Relaxed structures: P3221 SiO2(01-11) on P-4m2 AlInAs2(100) [zincblende (110)]

3 cells of SiO2(01-11) on 4 of AlInAs2(100), with [11-2-3] along [011]; the film is strained by −0.8% and −1.6% in the plane and +0.4% along its normal. The learned potential PET-MAD placed the film on the substrate, for up to three pairs of terminations. DFT then relaxed up to 6 Å on each side of the interface, with the rest of the substrate held and the rest of the film rigid, and the same atoms of each slab alone.

The interface (Al24As48In24O108Si54), relaxed in r2SCAN+rVV10:
258
Lattice="4.1398 5.8982 0 -12.4194 5.8982 0 0 0 57.6" pbc="T T F"
As -0.004 1.471 6.955
As -8.284 7.369 6.955
As -4.144 7.369 6.955
As -0.004 7.369 6.955
Al -2.074 2.555 7.698
Al -10.353 8.454 7.698
Al -6.213 8.454 7.698
Al -2.074 8.454 7.698
In 0.002 0.035 9.186
In -8.278 5.933 9.186
In -4.138 5.933 9.186
In 0.002 5.933 9.186
As -6.209 4.321 9.365
As -2.07 4.321 9.365
As 2.07 4.321 9.365
As -6.209 10.22 9.365
As 0 1.577 11.352
Al -2.07 2.933 11.407
As -8.28 7.475 11.352
As -4.14 7.475 11.352
As 0 7.475 11.352
Al -10.35 8.831 11.407
Al -6.21 8.831 11.407
Al -2.07 8.831 11.407
In 0 0 13.45
As -6.21 4.297 13.45
As -2.07 4.297 13.45
As 2.07 4.297 13.45
In -8.28 5.898 13.45
In -4.14 5.898 13.45
In 0 5.898 13.45
As -6.21 10.195 13.45
As 0 1.601 15.52
Al -6.21 2.949 15.52
Al -2.07 2.949 15.52
Al 2.07 2.949 15.52
As -8.28 7.499 15.52
As -4.14 7.499 15.52
As 0 7.499 15.52
Al -6.21 8.847 15.52
In 0 0 17.59
As -6.21 4.297 17.59
As -2.07 4.297 17.59
As 2.07 4.297 17.59
In -8.28 5.898 17.59
In -4.14 5.898 17.59
In 0 5.898 17.59
As -6.21 10.195 17.59
As 0 1.601 19.66
Al -6.21 2.949 19.66
Al -2.07 2.949 19.66
Al 2.07 2.949 19.66
As -8.28 7.499 19.66
As -4.14 7.499 19.66
As 0 7.499 19.66
Al -6.21 8.847 19.66
In 0 0 21.73
As -6.21 4.297 21.73
As -2.07 4.297 21.73
As 2.07 4.297 21.73
In -8.28 5.898 21.73
In -4.14 5.898 21.73
In 0 5.898 21.73
As -6.21 10.195 21.73
As 0 1.601 23.8
Al -6.21 2.949 23.8
Al -2.07 2.949 23.8
Al 2.07 2.949 23.8
As -8.28 7.499 23.8
As -4.14 7.499 23.8
As 0 7.499 23.8
Al -6.21 8.847 23.8
As 2.035 4.274 25.816
In -8.236 5.855 25.837
In 4.099 5.871 25.849
As -6.151 4.286 25.87
As -2.107 4.324 25.898
In -0.012 5.91 25.891
In -4.144 5.958 25.897
As -6.217 10.207 25.904
Al -10.299 8.727 27.794
As -0.085 1.64 27.87
Al -6.126 2.916 27.922
As -8.197 7.424 27.895
As -4.132 7.658 27.905
Al -2.124 2.961 27.966
Al -6.275 8.932 28.045
As 0.021 7.411 28.053
In 3.56 5.792 29.706
As -5.989 4.513 29.811
In 0.266 5.469 29.834
As 2.117 3.708 29.968
In -3.993 6.213 30.028
As -6.402 10.573 30.009
As -2.087 4.287 30.087
In -8.25 5.948 30.082
O 1.799 6.425 31.179
O -5.357 3.708 31.37
O -7.777 7.361 31.465
Si -7.119 10.808 32.248
Si -1.746 3.432 32.314
Si -4.414 7.062 32.387
O -0.191 3.005 32.544
O -12.031 6.347 32.451
O -0.422 6.494 32.46
O -7.426 4.481 32.621
Si 1.193 6.672 32.641
O -10.094 8.084 32.575
Si -8.478 8.078 32.687
Si -5.82 4.355 32.796
O -5.138 8.461 32.816
O -8.072 9.658 32.801
O -2.684 2.324 33.006
O -2.914 7.244 33.019
Si 0.858 1.886 33.11
O -2.196 4.734 33.136
O -9.892 5.085 33.086
O -5.222 5.834 33.088
Si -1.715 6.242 33.39
Si -4.607 9.882 33.377
O 1.653 5.751 33.902
O -5.43 3.451 34.08
O -8.071 7.397 34.096
O 0.922 1.882 34.732
O -1.378 6.369 34.952
O -4.313 9.902 34.952
Si 1.727 5.592 35.522
Si -5.237 3.634 35.687
Si -7.944 7.544 35.685
O -1.182 2.838 35.842
O -3.867 6.785 35.828
O -6.665 10.689 35.834
Si 0.414 2.724 36.03
O -3.669 3.545 36.047
O 0.999 4.234 36.001
O 3.277 5.54 35.986
Si -9.222 4.788 36.135
O -6.375 7.58 36.082
O -5.813 5.05 36.184
Si -2.296 6.861 36.187
O -8.599 8.909 36.247
O 1.098 6.889 36.266
O -8.709 6.298 36.363
O -1.901 8.392 36.5
Si -2.562 2.507 36.589
Si -5.271 6.519 36.575
Si -8.062 10.401 36.578
O 0.771 1.966 37.434
O -1.988 5.898 37.434
O -4.748 9.83 37.434
O -2.303 2.711 38.173
O -5.063 6.644 38.173
O -7.823 10.576 38.173
Si 0.969 2.122 39.031
Si -1.79 6.054 39.031
Si -4.55 9.986 39.031
O -4.622 3.339 39.169
O 2.277 5.305 39.169
O -7.382 7.271 39.169
O -7.113 4.079 39.38
O -0.214 6.045 39.38
O -9.873 8.011 39.38
Si -3.038 3.325 39.469
Si -5.798 7.257 39.469
Si -8.558 11.189 39.469
O 0.363 3.51 39.576
O -9.296 5.476 39.576
O -2.396 7.442 39.576
O 0.216 0.902 39.76
O -2.544 4.834 39.76
O -5.303 8.766 39.76
Si -6.013 3.034 39.916
Si 0.887 5.001 39.916
Si -8.773 6.967 39.916
O -2.71 2.434 40.771
O -5.47 6.367 40.771
O -8.23 10.299 40.771
O -5.785 3.18 41.51
O 1.115 5.146 41.51
O -8.545 7.112 41.51
Si -2.512 2.59 42.367
Si -5.272 6.522 42.367
Si -8.032 10.455 42.367
O -1.205 5.774 42.505
O -10.864 7.74 42.505
O -3.964 9.706 42.505
O -0.936 2.582 42.716
O -3.695 6.514 42.716
O -6.455 10.446 42.716
Si -6.52 3.794 42.806
Si 0.38 5.76 42.806
Si -9.28 7.726 42.806
O -3.118 3.979 42.913
O 3.781 5.945 42.913
O -5.878 7.911 42.913
O -6.025 5.303 43.096
O 0.874 7.269 43.096
O -8.785 9.235 43.096
Si 0.165 1.537 43.252
Si -2.595 5.469 43.252
Si -5.355 9.402 43.252
O 0.708 4.869 44.107
O -8.952 6.836 44.107
O -2.052 8.802 44.107
O 0.393 1.683 44.846
O -2.367 5.615 44.846
O -5.127 9.547 44.846
O -1.944 2.376 45.694
Si -5.981 3.066 45.698
Si 0.918 5.033 45.698
O -4.704 6.309 45.694
Si -8.741 6.998 45.698
O -7.464 10.241 45.694
O -4.414 3.026 46.01
O 2.486 4.993 46.01
O -7.174 6.959 46.01
Si -0.392 2.3 46.1
Si -3.152 6.233 46.1
Si -5.912 10.165 46.1
O -6.57 4.455 46.254
O 0.329 6.421 46.254
O -9.33 8.387 46.254
O 0.162 3.809 46.529
O -9.498 5.775 46.529
O -2.598 7.741 46.529
Si -3.273 2.033 46.556
Si -6.032 5.965 46.556
Si -8.792 9.897 46.556
O -0.185 1.336 47.362
O -2.945 5.268 47.362
O -5.705 9.2 47.362
O -2.908 2.231 48.096
O -5.668 6.163 48.096
O -8.428 10.095 48.096
Si 0.169 1.41 48.935
O -5.239 2.901 48.873
O 1.661 4.867 48.873
Si -2.591 5.342 48.935
O -7.999 6.833 48.873
Si -5.351 9.274 48.935
Si 0.213 4.358 49.024
O -0.954 5.387 48.961
Si -9.446 6.324 49.024
O -10.614 7.353 48.961
Si -2.547 8.29 49.024
O -3.714 9.319 48.961
Si -3.681 2.605 49.523
O -0.225 2.906 49.462
O -9.884 4.872 49.462
Si -6.441 6.537 49.523
O -2.985 6.838 49.462
Si -9.201 10.469 49.523
O -0.422 0.233 49.797
O -3.182 4.165 49.797
O -5.942 8.098 49.797
O -6.41 5.498 50.64
O 0.49 7.464 50.64
O -9.17 9.43 50.64
